Relaxed crystal structures

Cs3CaCl5 (I4/mcm), relaxed in r2SCAN:
{"group": "I4/mcm", "cell": {"a": 9.155, "c": 16.095}, "sites": [["Cs", "4a", 0, 0, 0.25], ["Cs", "8h", 0.659, 0.159, 0], ["Ca", "4b", 0, 0.5, 0.25], ["Cl", "4c", 0, 0, 0], ["Cl", "16l", 0.1558, 0.6558, 0.1502]]}

CsCaZrF7 (Cmcm), relaxed in PBE0:
{"group": "Cmcm", "cell": {"a": 6.918, "b": 11.484, "c": 8.651}, "sites": [["Cs", "4a", 0, 0, 0], ["Ca", "4c", 0, 0.3105, 0.25], ["Zr", "4c", 0, 0.6913, 0.25], ["F", "4c", 0, 0.5124, 0.25], ["F", "8g", 0.2084, 0.1445, 0.25], ["F", "8g", 0.325, 0.3414, 0.25], ["F", "8f", 0, 0.3027, 0.5157]]}

CsCaI3 (Pnma), relaxed in r2SCAN:
{"group": "Pnma", "cell": {"a": 8.756, "b": 12.332, "c": 8.549}, "sites": [["Cs", "4c", 0.0552, 0.25, 0.9838], ["Ca", "4b", 0, 0, 0.5], ["I", "4c", 0.4978, 0.25, 0.0593], ["I", "8d", 0.2939, 0.0301, 0.7046]]}

CsSrHfF7 (Imma), no spin, relaxed in r2SCAN:
{"group": "Imma", "cell": {"a": 8.956, "b": 6.971, "c": 11.851}, "sites": [["Cs", "4d", 0.25, 0.25, 0.75], ["Hf", "4e", 0, 0.25, 0.0506], ["Sr", "4e", 0, 0.25, 0.4493], ["F", "4e", 0, 0.25, 0.214], ["F", "8h", 0, 0.9436, 0.0917], ["F", "8h", 0, 0.0595, 0.6193], ["F", "8i", 0.2197, 0.25, 0.0345]]}
